Relaxed structures from a DFT study of interstitial C near the interface of SiO2 on the polar faces of 4H-SiC

They can include metastable forms and reference structures, such as a clean host or a free molecule. Learned potentials proposed many of the starting structures, and made any amorphous part.

A periodic cell (C92H8O63Si120), relaxed in r2SCAN:
283
Lattice="11.0972 0 0 -0.4268 11.089 0 -0.8096 0.6209 25.9901" pbc="T T T"
C 4.041 4.645 0.525
C 3.15 7.635 0.636
C 7.939 1.051 0.739
C 4.906 1.647 0.656
C 0.951 5.313 0.734
C 6.137 6.873 0.708
C 8.255 9.035 0.71
C 10.828 0.121 0.768
C 1.864 2.392 0.767
C 9.993 3.062 0.79
C 7.012 3.899 0.783
C 9.161 6.075 0.823
C 0.161 8.298 0.809
C 5.28 9.825 0.793
C 2.294 10.569 0.765
Si 3.603 2.909 1.248
Si 2.733 5.864 1.181
Si 5.719 5.139 1.306
Si 4.856 8.095 1.343
Si 7.011 10.33 1.277
Si 1.437 0.671 1.386
Si 6.574 2.184 1.352
Si 0.584 3.589 1.389
Si 8.716 4.326 1.397
Si -0.247 6.594 1.443
Si 7.833 7.329 1.361
Si 1.873 8.827 1.351
Si 9.962 9.508 1.384
Si 4.01 11.052 1.369
Si 9.611 1.374 1.499
C 2.73 5.851 3.134
C 6.574 2.158 3.24
C 3.599 2.906 3.173
C 5.71 5.119 3.204
C 7.855 7.326 3.242
C 4.858 8.079 3.225
C 1.885 8.812 3.239
C 7.014 10.319 3.197
C 4.014 11.044 3.248
C 1.448 0.676 3.266
C 9.582 1.396 3.334
C 0.599 3.617 3.268
C 8.715 4.363 3.269
C -0.242 6.579 3.295
C 9.98 9.528 3.265
Si 2.32 4.133 3.83
Si 4.429 6.348 3.833
Si 6.572 8.578 3.845
Si 6.151 0.436 3.867
Si 3.164 1.186 3.865
Si 0.19 1.903 3.926
Si 8.278 2.639 3.896
Si 5.29 3.394 3.85
Si 10.425 4.851 3.899
Si 7.419 5.601 3.863
Si 1.477 7.079 3.859
Si 9.562 7.812 3.896
Si 3.587 9.314 3.872
Si 0.599 10.034 3.887
Si 8.706 10.758 3.904
C 2.324 4.131 5.741
C 4.435 6.349 5.737
C 6.572 8.571 5.744
C 6.152 0.423 5.76
C 3.166 1.179 5.767
C 0.182 1.904 5.8
C 8.278 2.638 5.777
C 5.295 3.387 5.751
C 10.424 4.856 5.777
C 7.424 5.602 5.755
C 1.474 7.079 5.755
C 9.566 7.813 5.778
C 3.589 9.31 5.767
C 0.603 10.035 5.781
C 8.706 10.761 5.785
Si 1.463 0.675 6.411
Si 9.56 1.402 6.395
Si 6.567 2.144 6.386
Si 3.595 2.899 6.395
Si 0.621 3.635 6.39
Si 8.709 4.367 6.383
Si 5.711 5.117 6.371
Si 2.744 5.85 6.392
Si -0.235 6.584 6.381
Si 7.846 7.333 6.374
Si 4.866 8.073 6.381
Si 1.889 8.803 6.398
Si 9.992 9.537 6.407
Si 6.997 10.284 6.404
Si 4.019 11.032 6.398
C 7.845 7.339 8.25
C 1.463 0.676 8.299
C 9.56 1.398 8.267
C 6.564 2.134 8.269
C 3.597 2.893 8.294
C 0.627 3.635 8.268
C 8.713 4.364 8.259
C 5.709 5.118 8.255
C 2.742 5.847 8.29
C -0.23 6.588 8.258
C 4.87 8.07 8.276
C 1.89 8.801 8.287
C 9.994 9.541 8.291
C 6.998 10.286 8.295
C 4.019 11.027 8.294
Si 9.145 6.121 8.842
Si 7.856 0.924 8.926
Si 4.866 1.659 8.95
Si 1.894 2.408 8.934
Si 10.022 3.113 8.863
Si 6.976 3.865 8.851
Si 4.016 4.615 8.931
Si 1.036 5.353 8.923
Si 6.147 6.837 8.903
Si 3.172 7.571 8.929
Si 0.181 8.307 8.914
Si 8.28 9.052 8.917
Si 5.293 9.79 8.932
Si 2.317 10.527 8.922
Si -0.681 11.272 8.918
C 10.034 3.102 10.723
C 6.968 3.854 10.703
C 9.145 6.125 10.691
C 7.86 0.927 10.836
C 1.893 2.415 10.838
C 4.021 4.615 10.839
C 1.035 5.35 10.833
C 6.15 6.835 10.801
C 3.177 7.57 10.836
C 0.177 8.301 10.806
C 8.28 9.051 10.813
C 5.295 9.788 10.837
C 2.315 10.524 10.806
C -0.684 11.278 10.807
C 4.864 1.656 10.88
Si 8.716 4.36 11.121
Si 1.462 0.675 11.411
Si 5.755 5.098 11.409
Si -0.274 6.567 11.417
Si 7.865 7.305 11.409
Si 1.883 8.803 11.433
Si 9.998 9.548 11.414
Si 9.57 1.43 11.462
Si 6.589 2.169 11.466
Si 3.584 2.907 11.517
Si 0.589 3.628 11.469
Si 2.747 5.847 11.476
Si 4.885 8.065 11.48
Si 7.004 10.285 11.457
Si 4.006 11.001 11.488
C 8.722 4.345 12.846
C 1.473 0.671 13.256
C 5.799 5.085 13.291
C -0.303 6.538 13.321
C 7.884 7.276 13.309
C 1.865 8.798 13.307
C 10.001 9.563 13.286
C 7.004 10.286 13.35
C 9.57 1.455 13.432
C 6.605 2.181 13.401
C 0.55 3.629 13.418
C 2.764 5.86 13.387
C 4.901 8.059 13.426
C 4.006 10.982 13.407
C 3.567 2.926 13.483
Si 7.621 5.441 13.824
Si 8.345 2.881 13.899
Si 10.182 4.792 13.874
Si 4.536 6.302 13.945
Si 1.403 7.078 13.918
Si 9.58 7.82 13.874
Si 0.608 10.048 13.9
Si 8.716 10.787 13.946
Si 6.148 0.434 13.978
Si 3.151 1.148 13.968
Si 0.221 1.866 13.979
Si 5.334 3.417 13.985
Si 6.643 8.532 13.984
Si 2.223 4.196 14.076
Si 3.539 9.222 14.051
C 8.708 4.406 15.171
H 1.236 7.163 15.363
O 9.515 7.958 15.508
O 0.676 10.203 15.547
O 6.011 0.45 15.597
O 2.968 1.018 15.6
O 0.444 1.623 15.596
O 5.509 3.631 15.619
O 4.776 6.168 15.576
O 6.964 8.578 15.622
O 8.714 10.536 15.586
O 1.953 4.478 15.697
O 3.315 8.958 15.675
Si 8.462 9.022 16.149
Si 1.531 0.553 16.218
H 8.698 4.444 16.258
Si 5.163 4.918 16.543
Si 2.375 5.133 17.132
O 2.439 6.748 17.084
Si 3.058 8.244 17.126
Si 6.128 0.758 17.16
O 7.357 1.796 17.354
O 3.855 4.546 17.418
O 6.23 5.312 17.689
O 8.727 8.999 17.723
H 10.357 0.605 17.789
O 4.803 1.471 17.775
O 4.515 8.181 17.813
O 1.251 11.476 17.82
O -0.094 2.516 17.877
O 6.012 10.426 17.884
C 10.133 1.681 17.963
O 2.063 9.072 18.107
O 1.523 4.681 18.428
Si 8.427 2.237 18.469
O 8.555 3.841 18.607
Si 5.533 9.084 18.662
O 8.907 6.529 18.755
Si 8.355 8.039 18.968
Si 1.471 10.319 18.952
O 6.747 8.105 19.072
Si 4.508 2.24 19.18
O 2.954 2.64 19.349
Si 5.816 5.069 19.279
O 5.474 3.494 19.431
Si 8.614 5.15 19.562
Si 1.858 3.758 19.727
H 4.726 5.929 19.729
O 0.032 10.067 19.652
O 8.038 1.468 19.843
O 4.819 9.567 20.013
O 7.133 5.329 20.196
O 2.476 10.671 20.194
O 4.934 1.18 20.318
O 0.513 3.065 20.314
O 9.007 8.658 20.297
O 9.729 4.919 20.699
Si 4.027 10.781 20.701
Si 10.068 9.746 20.834
O 2.42 4.683 20.969
Si 8.617 1.206 21.331
O 9.24 11.056 21.312
Si -0.569 3.671 21.363
O 9.458 2.532 21.749
O 1.026 6.748 21.782
O -0.258 9.075 22.089
Si 1.614 5.3 22.235
O 7.323 0.947 22.278
O 4.488 10.686 22.252
O 0.343 4.303 22.568
Si 0.16 7.686 22.779
Si 5.583 11.535 23.11
O 9.93 6.843 23.221
O 2.487 5.57 23.57
O 5.186 1.59 23.863
O 8.817 4.477 24.105
O 1.102 7.965 24.071
O 4.051 3.718 24.225
O 9.753 2.047 24.324
O 5.057 5.998 24.328
O 3.913 8.191 24.277
O 6.654 8.257 24.284
O 2.38 10.137 24.349
O 8.674 10.396 24.335
O 6.118 10.657 24.342
O -0.026 11.235 24.342
O 2.582 1.6 24.378
Si 9.569 5.9 24.479
Si 3.651 5.197 24.635
Si 4.032 2.226 24.767
Si 5.299 7.523 24.831
Si 2.421 8.58 24.78
Si 7.289 9.68 24.85
Si 1.473 11.329 24.915
Si 9.609 11.637 24.896
Si 8.782 3.137 25.052
O 7.431 2.15 25.329
O -0.115 5.687 25.292
O 8.52 6.775 25.364
H 0.976 3.025 25.661
H 6.234 4.51 25.679
H -0.666 8.871 25.704
H 4.435 10.456 25.691

A periodic cell (C92H8O63Si120), relaxed in r2SCAN:
283
Lattice="11.0972 0 0 -0.4268 11.089 0 -0.8096 0.6209 25.9901" pbc="T T T"
C 4.05 4.636 0.51
C 4.925 1.63 0.64
C 3.152 7.621 0.643
C 0.95 5.291 0.74
C 6.142 6.866 0.712
C 8.265 9.025 0.724
C 10.836 0.109 0.772
C 7.938 1.035 0.759
C 1.87 2.38 0.757
C 9.991 3.043 0.794
C 7.013 3.889 0.791
C 9.162 6.062 0.821
C 0.165 8.288 0.809
C 5.285 9.812 0.782
C 2.304 10.558 0.753
Si 3.612 2.896 1.227
Si 2.734 5.849 1.176
Si 5.721 5.133 1.306
Si 4.857 8.085 1.341
Si 1.877 8.818 1.347
Si 7.013 10.319 1.278
Si 1.445 0.66 1.379
Si 6.576 2.175 1.364
Si 0.585 3.571 1.391
Si 8.716 4.315 1.401
Si -0.245 6.583 1.438
Si 7.836 7.32 1.364
Si 9.969 9.499 1.392
Si 4.018 11.043 1.36
Si 9.614 1.359 1.508
C 2.724 5.848 3.13
C 6.566 2.159 3.246
C 3.595 2.904 3.16
C 5.702 5.12 3.203
C 7.849 7.325 3.244
C 4.851 8.08 3.223
C 1.879 8.813 3.236
C 7.006 10.317 3.198
C 4.009 11.043 3.241
C 1.445 0.674 3.261
C 9.575 1.392 3.34
C 0.592 3.611 3.268
C 8.709 4.362 3.271
C -0.249 6.578 3.292
C 9.975 9.528 3.269
Si 5.28 3.396 3.848
Si 2.314 4.132 3.824
Si 4.42 6.35 3.83
Si 6.563 8.578 3.844
Si 6.142 0.436 3.867
Si 3.159 1.187 3.858
Si 0.184 1.901 3.926
Si 8.27 2.639 3.898
Si 10.418 4.851 3.896
Si 7.41 5.602 3.863
Si 1.469 7.08 3.855
Si 9.555 7.811 3.895
Si 3.579 9.316 3.87
Si 0.593 10.035 3.886
Si 8.697 10.756 3.906
C 5.277 3.398 5.748
C 2.31 4.141 5.737
C 4.419 6.361 5.734
C 6.554 8.58 5.742
C 6.134 0.432 5.759
C 3.151 1.189 5.763
C 0.167 1.911 5.8
C 8.261 2.647 5.776
C 10.408 4.865 5.774
C 7.406 5.611 5.752
C 1.459 7.09 5.752
C 9.549 7.822 5.775
C 3.573 9.321 5.765
C 0.588 10.045 5.78
C 8.687 10.769 5.785
Si 1.448 0.685 6.41
Si 9.542 1.411 6.391
Si 6.547 2.155 6.383
Si 3.577 2.91 6.393
Si 0.605 3.645 6.385
Si 8.691 4.378 6.378
Si 5.692 5.129 6.369
Si 2.728 5.862 6.388
Si -0.252 6.596 6.377
Si 7.827 7.344 6.37
Si 4.848 8.085 6.381
Si 1.873 8.816 6.397
Si 9.974 9.547 6.404
Si 6.976 10.293 6.402
Si 4.001 11.044 6.398
C 7.817 7.358 8.245
C 1.439 0.695 8.298
C 9.532 1.417 8.261
C 6.534 2.154 8.264
C 3.571 2.912 8.292
C 0.603 3.656 8.261
C 8.687 4.385 8.252
C 5.682 5.138 8.252
C 2.72 5.87 8.286
C -0.254 6.61 8.251
C 4.843 8.092 8.279
C 1.866 8.824 8.289
C 9.968 9.56 8.286
C 6.967 10.303 8.292
C 3.992 11.047 8.296
Si 6.946 3.885 8.845
Si 9.119 6.143 8.833
Si 7.823 0.943 8.916
Si 1.866 2.429 8.929
Si 9.994 3.136 8.851
Si 3.989 4.635 8.93
Si 1.012 5.379 8.912
Si 6.119 6.859 8.901
Si 3.145 7.595 8.932
Si 0.156 8.33 8.91
Si 8.25 9.073 8.91
Si 5.261 9.813 8.94
Si 2.29 10.55 8.93
Si 10.389 11.293 8.91
Si 4.836 1.679 8.952
C 9.998 3.133 10.709
C 6.931 3.882 10.695
C 9.114 6.157 10.68
C 7.813 0.952 10.817
C 1.854 2.447 10.832
C 3.985 4.642 10.841
C 1.008 5.389 10.815
C 6.113 6.863 10.8
C 3.142 7.607 10.843
C 0.145 8.334 10.8
C 8.241 9.078 10.803
C 2.28 10.56 10.821
C -0.721 11.309 10.796
C 4.823 1.686 10.886
C 5.252 9.823 10.852
Si 8.679 4.392 11.105
Si 1.419 0.712 11.411
Si 9.516 1.457 11.43
Si 0.555 3.676 11.443
Si 5.718 5.125 11.406
Si -0.305 6.599 11.402
Si 7.831 7.333 11.4
Si 1.843 8.84 11.444
Si 9.959 9.58 11.399
Si 6.55 2.198 11.46
Si 3.54 2.934 11.522
Si 2.717 5.883 11.476
Si 4.851 8.097 11.489
Si 6.967 10.313 11.454
Si 3.965 11.044 11.521
C 8.678 4.384 12.827
C 1.404 0.727 13.262
C 5.758 5.114 13.288
C -0.334 6.576 13.301
C 7.847 7.307 13.296
C 1.816 8.852 13.328
C 9.953 9.596 13.264
C 6.965 10.315 13.343
C 9.492 1.487 13.369
C 6.557 2.217 13.393
C 0.513 3.702 13.376
C 2.736 5.908 13.389
C 4.867 8.1 13.437
C 3.51 2.96 13.493
C 3.953 11.043 13.477
Si 10.136 4.838 13.85
Si 7.58 5.474 13.812
Si 9.545 7.852 13.847
Si 0.116 1.957 13.875
Si 8.296 2.918 13.876
Si 1.365 7.12 13.919
Si 0.535 10.104 13.901
Si 8.673 10.814 13.939
Si 6.132 0.472 14
Si 3.056 1.203 14.039
Si 5.279 3.445 13.977
Si 4.515 6.341 13.958
Si 6.617 8.564 13.991
Si 2.189 4.249 14.071
Si 3.501 9.269 14.06
C 8.667 4.436 15.151
H 1.199 7.184 15.366
O 0.165 1.84 15.502
O 9.516 7.966 15.478
O 0.488 10.327 15.549
O 6.152 0.486 15.621
O 5.415 3.636 15.613
O 4.815 6.209 15.587
O 6.968 8.581 15.623
O 8.695 10.533 15.575
O 2.707 1.142 15.673
O 1.978 4.561 15.702
O 3.275 9.014 15.676
Si 1.175 0.739 16.162
H 8.657 4.457 16.236
Si 8.474 9.02 16.155
Si 5.177 4.937 16.548
Si 2.382 5.246 17.133
Si 3.025 8.366 17.147
Si 6.478 0.717 17.175
O 2.364 6.872 17.152
O 7.863 1.571 17.285
O 3.874 4.728 17.471
O 6.339 5.125 17.655
O 8.795 8.905 17.721
O 5.199 1.502 17.809
O 4.479 8.256 17.829
C 0.713 1.172 17.943
O 6.22 10.338 17.86
H 0.96 2.237 17.958
O 2.074 9.355 18.027
O 10.389 1.096 18.181
Si 9.005 1.947 18.385
O 9.173 3.587 18.438
O 1.519 4.659 18.378
O 9.074 6.379 18.621
Si 5.654 9.016 18.619
O 1.467 0.57 18.943
O 6.792 7.892 18.895
Si 8.417 7.853 18.898
Si 4.65 2.165 19.183
O 3.128 2.709 19.164
Si 6.053 4.908 19.276
Si 1.463 10.139 19.313
Si 8.954 4.925 19.373
O 5.586 3.396 19.579
Si 2.015 3.761 19.656
O 8.307 1.426 19.765
H 5.101 5.874 19.814
O 0.095 9.468 19.817
O 7.48 4.989 20.024
O 5.061 9.521 20.023
O 0.717 2.966 20.221
O 4.774 1.026 20.306
O 8.91 8.425 20.325
O 2.568 10.199 20.512
O 9.991 4.798 20.601
Si 4.128 10.592 20.775
O 2.539 4.706 20.891
Si 9.998 9.471 20.905
Si 8.771 1.113 21.277
Si -0.361 3.536 21.3
O 9.269 10.868 21.272
O 9.702 2.378 21.716
O 1.054 6.693 21.783
O 7.435 0.95 22.21
Si 1.717 5.261 22.185
O -0.412 8.928 22.26
O 4.685 10.586 22.289
O 0.528 4.174 22.515
Si 0.16 7.548 22.83
Si 5.715 11.547 23.095
O 9.951 6.652 23.2
O 2.578 5.554 23.519
O 5.242 1.596 23.779
O 8.77 4.42 24.114
O 1.109 7.845 24.112
O 4.099 3.7 24.228
O 9.704 2.006 24.325
O 5.108 5.988 24.336
O 3.91 8.157 24.286
O 6.647 8.284 24.287
O 2.337 10.074 24.321
O -0.003 11.28 24.328
O 2.659 1.548 24.351
O 8.741 10.334 24.356
O 6.232 10.737 24.379
Si 9.545 5.817 24.501
Si 3.7 5.181 24.625
Si 4.098 2.196 24.735
Si 5.311 7.52 24.837
Si 2.413 8.53 24.785
Si 7.33 9.675 24.868
Si 1.498 11.309 24.898
Si 9.627 11.616 24.9
Si 8.753 3.097 25.067
O -0.132 5.624 25.31
O 7.39 2.15 25.353
O 8.515 6.744 25.356
H 0.972 3.014 25.652
H 6.238 4.498 25.687
H -0.67 8.868 25.704
H 4.444 10.441 25.679

A periodic cell (C92H8O63Si120, charge -1, net moment 1 μB), relaxed in r2SCAN:
283
Lattice="11.0972 0 0 -0.4268 11.089 0 -0.8096 0.6209 25.9901" pbc="T T T"
C 4.061 4.637 0.497
C 4.94 1.632 0.631
C 3.169 7.629 0.625
C 7.958 1.047 0.733
C 1.884 2.385 0.748
C 0.968 5.304 0.723
C 6.156 6.868 0.696
C 8.278 9.03 0.703
C 2.318 10.565 0.747
C 10.851 0.114 0.758
C 10.01 3.055 0.779
C 7.029 3.894 0.775
C 9.179 6.071 0.809
C 0.181 8.293 0.797
C 5.303 9.817 0.771
Si 3.627 2.898 1.22
Si 2.751 5.855 1.164
Si 6.593 2.179 1.347
Si 5.735 5.135 1.291
Si 4.874 8.089 1.329
Si 1.893 8.823 1.337
Si 7.031 10.325 1.264
Si 1.459 0.664 1.373
Si 0.602 3.581 1.378
Si 8.733 4.321 1.387
Si -0.229 6.589 1.43
Si 7.851 7.325 1.351
Si 9.982 9.503 1.377
Si 4.034 11.046 1.353
Si 9.631 1.368 1.49
C 2.742 5.847 3.118
C 6.585 2.156 3.231
C 3.613 2.901 3.151
C 5.719 5.117 3.189
C 7.866 7.324 3.23
C 4.869 8.078 3.211
C 1.897 8.811 3.225
C 7.025 10.317 3.184
C 4.027 11.04 3.232
C 1.461 0.673 3.252
C 9.593 1.392 3.323
C 0.611 3.613 3.255
C 8.726 4.362 3.257
C -0.231 6.577 3.282
C 9.992 9.526 3.255
Si 5.299 3.392 3.839
Si 2.332 4.13 3.817
Si 4.438 6.347 3.822
Si 1.487 7.077 3.848
Si 6.581 8.576 3.836
Si 6.161 0.434 3.859
Si 3.177 1.183 3.852
Si 0.201 1.899 3.917
Si 8.289 2.637 3.887
Si 10.436 4.849 3.888
Si 7.427 5.6 3.853
Si 9.571 7.809 3.887
Si 3.597 9.312 3.863
Si 0.61 10.031 3.879
Si 8.716 10.755 3.896
C 6.154 0.423 5.749
C 5.297 3.389 5.737
C 2.33 4.132 5.727
C 7.425 5.603 5.741
C 4.438 6.352 5.724
C 1.478 7.08 5.742
C 6.573 8.572 5.733
C 3.17 1.179 5.753
C 0.186 1.903 5.787
C 8.281 2.638 5.764
C 10.428 4.857 5.763
C 9.568 7.814 5.766
C 3.592 9.311 5.756
C 0.606 10.035 5.77
C 8.707 10.76 5.774
Si 1.467 0.674 6.405
Si 9.562 1.401 6.385
Si 6.568 2.145 6.378
Si 3.598 2.9 6.388
Si 0.625 3.636 6.38
Si 8.711 4.369 6.371
Si 5.712 5.119 6.364
Si 2.748 5.852 6.384
Si -0.233 6.587 6.373
Si 7.847 7.335 6.367
Si 4.867 8.075 6.378
Si 1.891 8.805 6.394
Si 9.994 9.538 6.402
Si 6.997 10.284 6.4
Si 4.021 11.033 6.394
C 9.554 1.4 8.25
C 8.707 4.37 8.241
C 5.703 5.123 8.243
C -0.235 6.596 8.244
C 7.838 7.343 8.239
C 1.46 0.678 8.288
C 6.557 2.136 8.256
C 3.594 2.895 8.282
C 0.624 3.64 8.251
C 2.74 5.855 8.278
C 4.862 8.075 8.272
C 1.886 8.806 8.28
C 9.989 9.544 8.28
C 6.989 10.287 8.287
C 4.013 11.03 8.287
Si 10.015 3.118 8.846
Si 6.968 3.868 8.84
Si 9.139 6.127 8.832
Si 7.849 0.926 8.916
Si 1.889 2.41 8.927
Si 4.009 4.618 8.928
Si 1.032 5.362 8.91
Si 6.139 6.843 8.901
Si 3.164 7.579 8.935
Si 0.176 8.314 8.914
Si 8.274 9.057 8.914
Si 5.282 9.795 8.941
Si 2.311 10.53 8.928
Si -0.686 11.276 8.912
Si 4.858 1.659 8.95
C 10.019 3.11 10.696
C 6.953 3.858 10.685
C 9.134 6.135 10.675
C 7.845 0.93 10.814
C 1.879 2.42 10.819
C 4.006 4.619 10.831
C 1.027 5.366 10.806
C 6.135 6.843 10.796
C 3.16 7.585 10.844
C 0.166 8.313 10.802
C 8.268 9.058 10.805
C 5.274 9.797 10.848
C 2.302 10.53 10.808
C -0.696 11.287 10.791
C 4.848 1.657 10.875
Si 8.702 4.367 11.102
Si 1.448 0.681 11.417
Si 9.553 1.437 11.446
Si 0.575 3.646 11.435
Si 5.74 5.101 11.401
Si -0.284 6.577 11.406
Si 7.852 7.313 11.404
Si 9.988 9.563 11.419
Si 6.576 2.169 11.454
Si 3.565 2.904 11.518
Si 2.734 5.857 11.475
Si 4.868 8.072 11.498
Si 1.861 8.82 11.466
Si 6.989 10.291 11.457
Si 3.979 11.011 11.526
C 8.701 4.354 12.822
C 1.443 0.687 13.243
C 0.531 3.662 13.338
C 5.784 5.083 13.275
C -0.318 6.551 13.301
C 7.868 7.283 13.297
C 1.828 8.824 13.349
C 9.983 9.581 13.282
C 6.983 10.292 13.341
C 9.543 1.468 13.388
C 6.589 2.179 13.375
C 2.749 5.87 13.382
C 4.882 8.062 13.449
C 3.544 2.923 13.468
C 3.962 10.999 13.462
Si 10.17 4.8 13.838
Si 7.607 5.445 13.809
Si 0.2 1.909 13.929
Si 8.332 2.884 13.876
Si 1.382 7.088 13.927
Si 9.568 7.837 13.854
Si 8.698 10.805 13.936
Si 6.125 0.438 13.982
Si 5.312 3.404 13.953
Si 2.203 4.186 14.029
Si 4.525 6.293 13.952
Si 6.633 8.54 13.989
Si 0.568 10.111 13.981
Si 3.066 1.168 14.073
Si 3.506 9.228 14.097
C 8.7 4.41 15.143
H 1.2 7.13 15.374
O 0.428 1.831 15.496
O 9.518 7.96 15.486
O 6.054 0.455 15.6
O 5.525 3.575 15.582
O 1.948 4.43 15.646
O 4.803 6.109 15.576
O 6.977 8.575 15.622
O 0.549 10.331 15.599
O 8.686 10.546 15.567
O 2.796 1.12 15.67
O 3.269 8.917 15.713
Si 8.482 9.036 16.138
H 8.697 4.44 16.23
Si 1.307 0.682 16.486
Si 5.175 4.837 16.525
O 2.531 6.635 17.022
Si 2.399 5.037 17.075
Si 6.198 0.76 17.162
Si 3.099 8.146 17.153
O 7.389 1.832 17.354
O 3.867 4.436 17.389
O 9.926 1.696 17.497
O 6.253 5.183 17.676
O 8.788 8.98 17.704
C 0.033 1.128 17.795
O 4.873 1.458 17.774
O 4.598 8.153 17.76
O 1.81 11.18 17.846
O 6.094 10.414 17.868
Si 8.634 2.179 18.307
O 1.499 4.553 18.333
O 2.11 8.727 18.292
O 8.761 3.782 18.551
Si 5.621 9.048 18.612
O 8.973 6.483 18.722
H 0.179 1.007 18.86
Si 8.43 7.999 18.932
O 6.822 8.045 19.013
Si 1.641 10.108 19.007
Si 4.508 2.157 19.184
O 2.948 2.552 19.336
Si 5.854 4.973 19.27
O 5.438 3.43 19.506
Si 8.693 5.087 19.505
O 8.346 1.396 19.704
Si 1.858 3.682 19.66
H 4.809 5.892 19.713
O 0.15 9.941 19.658
O 4.956 9.504 19.997
O 7.206 5.207 20.135
O 0.477 3.024 20.209
O 4.904 1.079 20.318
O 9.068 8.608 20.277
O 2.555 10.397 20.353
O 9.763 4.898 20.7
Si 4.106 10.652 20.723
Si -0.941 9.678 20.808
O 2.417 4.629 20.888
Si 8.736 1.148 21.247
Si -0.545 3.628 21.322
O 9.352 10.997 21.317
O 9.506 2.487 21.751
O 1.058 6.69 21.764
O -0.215 9.02 22.101
O 7.391 0.904 22.15
Si 1.65 5.237 22.181
O 4.621 10.584 22.26
O 0.399 4.223 22.522
Si 0.202 7.628 22.765
Si 5.68 11.521 23.052
O 9.964 6.796 23.203
O 2.539 5.494 23.512
O 5.237 1.574 23.776
O 8.822 4.465 24.097
O 1.144 7.895 24.064
O 4.148 3.705 24.227
O 9.747 2.031 24.321
O 5.088 6.002 24.307
O 3.932 8.185 24.27
O 6.666 8.276 24.274
O 2.376 10.111 24.325
O 8.745 10.355 24.34
O 6.224 10.717 24.335
O 0.01 11.273 24.323
O 2.65 1.583 24.352
Si 9.582 5.881 24.47
Si 3.693 5.176 24.604
Si 4.108 2.2 24.727
Si 5.32 7.525 24.819
Si 2.437 8.56 24.767
Si 7.336 9.68 24.843
Si 1.509 11.329 24.894
Si 9.64 11.63 24.885
Si 8.787 3.129 25.044
O 7.423 2.167 25.325
O -0.104 5.664 25.285
O 8.537 6.77 25.348
H 0.988 3.016 25.643
H 6.25 4.502 25.671
H -0.651 8.869 25.692
H 4.46 10.448 25.669
